Relaxed structures from a DFT study of interstitial H in a stack of amorphous HfO2 between W(110) electrodes

They can include metastable forms and reference structures, such as a clean host or a free molecule. Learned potentials proposed many of the starting structures, and made any amorphous part.

A periodic cell (Hf52O104W80), relaxed in HSE06:
236
Lattice="10.3903 0 0 -0.9665 10.9352 0 0.1414 0.2053 28.308" pbc="T T T"
W 7.89 0.442 0.148
W 2.567 1.838 0.127
W -0.109 2.636 0.129
W 4.912 3.897 0.097
W 7.389 5.854 0.135
W 1.798 10.095 0.117
W 5.173 1.166 0.189
W 4.438 9.41 0.162
W 6.117 4.923 2.243
W 3.468 5.64 2.228
W 0.806 6.318 2.165
W 8.562 6.991 2.237
W 5.882 7.659 2.218
W 0.539 9.048 2.185
W 8.303 9.695 2.241
W 3.954 0.163 2.33
W 1.291 0.84 2.283
W 9.017 1.508 2.28
W 6.396 2.215 2.287
W 3.726 2.912 2.292
W 1.046 3.58 2.263
W 8.791 4.247 2.288
W 3.201 8.337 2.261
W 5.652 10.386 2.295
W 7.831 0.498 4.504
W 5.163 1.178 4.52
W 2.492 1.874 4.512
W -0.142 2.534 4.514
W 7.579 3.233 4.507
W 4.927 3.907 4.504
W 2.253 4.611 4.469
W -0.389 5.272 4.482
W 7.333 5.965 4.458
W 4.683 6.633 4.473
W 2.001 7.343 4.477
W -0.642 8.012 4.462
W 7.095 8.693 4.46
W 4.43 9.371 4.483
W 1.753 10.072 4.507
W -0.877 10.743 4.5
W 3.916 0.171 6.735
W 3.712 2.883 6.742
W 1.084 3.553 6.735
W 8.803 4.249 6.685
W 3.461 5.627 6.722
W 0.816 6.331 6.696
W 8.523 6.985 6.659
W 5.871 7.641 6.674
W 3.181 8.354 6.71
W 0.565 9.045 6.748
W 8.29 9.732 6.723
W 5.646 10.397 6.674
W 1.29 0.844 6.794
W 9.018 1.528 6.768
W 6.397 2.192 6.791
W 6.154 4.904 6.771
W 2.266 4.693 8.838
W 9.963 5.273 8.827
W 9.594 7.887 8.844
W 7.062 8.718 8.849
W 4.505 9.405 8.785
W 5.165 1.128 8.885
W 7.323 5.869 8.862
W 4.626 6.716 8.857
W -0.842 10.771 8.93
W -0.069 2.653 8.983
W 4.797 3.86 8.96
W 2.035 7.366 9.014
W 1.775 10.088 9.017
W 7.813 0.436 9.065
W 7.73 3.182 9.146
W 2.553 1.791 9.161
O 5.665 5.449 10.159
O 4.35 2.202 10.474
O 8.217 8.394 10.583
O 1.793 8.743 10.696
O 1.106 2.305 10.805
O 7.984 0.439 11.105
O 7.565 3.001 11.097
Hf -0.237 8.813 11.345
O -0.77 10.847 11.258
Hf 3.789 9.128 11.509
Hf 9.398 1.862 11.558
Hf 0.49 5.249 11.599
Hf 6.051 1.68 11.725
Hf 6.923 9.394 11.954
Hf 5.466 5.817 12.145
O 5.542 7.905 12.107
Hf 1.935 0.901 12.207
O 2.383 5.35 12.193
O -0.026 7.021 12.341
O 5.093 10.497 12.271
O 9.749 3.753 12.522
O 7.296 5.657 12.51
O 2.578 10.581 12.455
O 5.452 3.701 12.586
O 3.064 8.007 13.098
O 8.789 8.802 13.056
O 7.568 1.887 13.283
O 0.087 1.42 13.394
O 2.454 2.48 13.383
Hf 7.685 3.949 13.552
O 0.528 10.213 13.623
O 5.086 1.493 13.752
O 7.083 10.295 13.789
O 0.502 5.346 14.043
Hf 2.461 6.199 14.005
O 4.561 5.649 14.056
Hf 2.322 9.476 14.236
Hf 4.235 3.234 14.321
Hf 9.588 7.16 14.307
Hf 0.667 3.34 14.384
Hf 9.026 10.511 14.407
Hf 6.606 0.53 14.639
O 1.179 7.724 14.746
O 8.249 5.737 14.822
O 9.066 3.349 15.014
O 6.26 3.726 15.086
O 2.52 4.367 15.092
O 4.216 10.001 15.119
O 9.057 8.812 15.598
Hf 5.409 6.118 15.927
O 3.453 7.195 15.864
O 6.1 8.033 15.924
O 8.632 0.244 15.952
O 0.82 0.668 16.129
O 3.47 2.099 16.067
O 1.877 9.562 16.279
O -0.26 6.502 16.385
O 0.521 3.6 16.524
Hf 9.088 4.824 16.511
O 6.389 1.381 16.551
O 4.53 4.418 16.699
Hf 4.258 8.851 16.829
Hf 1.358 7.567 16.948
O 7.02 5.282 17.047
Hf 7.576 9.114 16.959
Hf 2.656 0.624 17.128
Hf 6.233 3.314 17.176
Hf 2.551 3.958 17.23
Hf 9.713 1.368 17.266
O 8.393 2.992 17.598
O 2.069 5.861 17.812
O 5.812 9.73 17.804
O 3.409 10.603 17.837
O 5.083 6.773 17.981
O 1.963 2.267 18.183
O 7.851 7.713 18.308
O 8.398 10.515 18.287
Hf 6.055 0.569 18.489
O 3.001 8.201 18.462
O 0.442 8.198 18.574
O 5.168 2.366 18.655
O 9.007 5.391 18.759
Hf 6.722 6.09 19.02
O 3.512 4.335 19.143
O 1.247 11.031 19.172
O 9.922 1.707 19.374
O 6.761 4.087 19.418
Hf 3.387 6.356 19.471
Hf 9.43 7.362 19.628
Hf 8.944 3.575 19.685
Hf 2.65 9.729 19.775
O 7.456 1.007 19.851
O 0.656 3.821 19.943
Hf 1.598 1.911 20.169
O 4.219 10.876 20.244
Hf 8.194 10.848 20.336
Hf 4.873 3.583 20.429
O 5.179 5.946 20.465
O 9.148 9.073 20.687
O 7.555 6.885 20.786
O 3.447 2.1 21.005
O 2.338 5.948 21.07
O 3.939 8.288 21.074
O -0.224 6.514 21.25
O 6.553 9.668 21.349
O 0.592 0.418 21.384
O 9.041 4.283 21.488
O 1.652 9.466 21.517
Hf 6.496 0.601 21.736
Hf 0.875 4.844 21.701
O 6.184 2.587 21.753
Hf 5.783 7.764 21.776
O 8.57 1.122 22.109
O 1.31 2.799 22.247
O 4.254 4.058 22.421
Hf -0.213 9.342 22.413
Hf 8.548 5.926 22.686
O 4.69 0.209 22.767
O 6.491 6.145 23.001
Hf 3.122 9.236 23.014
Hf 10.285 1.479 23.056
Hf 3.502 2.178 23.148
O 9.266 7.777 23.276
Hf 6.004 4.077 23.47
O 4.971 8.488 23.51
O 0.036 5.312 23.622
O 7.97 4.089 23.739
O 9.179 10.51 23.77
O 1.162 8.796 23.888
O 2.088 0.976 24.134
O 5.306 2.295 24.319
O 10.182 2.554 24.733
O 2.843 3.495 24.733
Hf 0.242 7.084 24.831
O 2.145 6.483 24.861
O 6.357 10.863 24.913
O 3.142 9.669 24.988
O 8.644 6.145 25.107
O 5.481 4.86 25.232
Hf 9.15 4.158 25.46
Hf 1.151 10.168 25.632
Hf 3.498 5.339 25.671
Hf 5.004 9.205 25.68
Hf 8.222 10.152 25.692
Hf 6.44 1.507 25.838
O 7.03 8.492 25.839
Hf 1.563 2.344 25.854
Hf 6.729 6.448 25.901
O -0.485 8.817 25.901
O 4.737 7.13 26.022
O 7.656 3.065 26.149
O 0.45 0.391 26.187
O 2.87 0.857 26.715
O 0.523 4.179 26.718
O 4.452 10.974 26.786
O 0.491 6.902 27.025
W 7.742 3.368 28.236
W -0.529 8.325 28.163
W 2.472 4.667 28.275
W -0.273 5.468 28.292
W 4.738 6.928 28.253
W 2.153 7.527 28.28
W 7.203 8.839 28.278
W -0.778 11.08 28.273
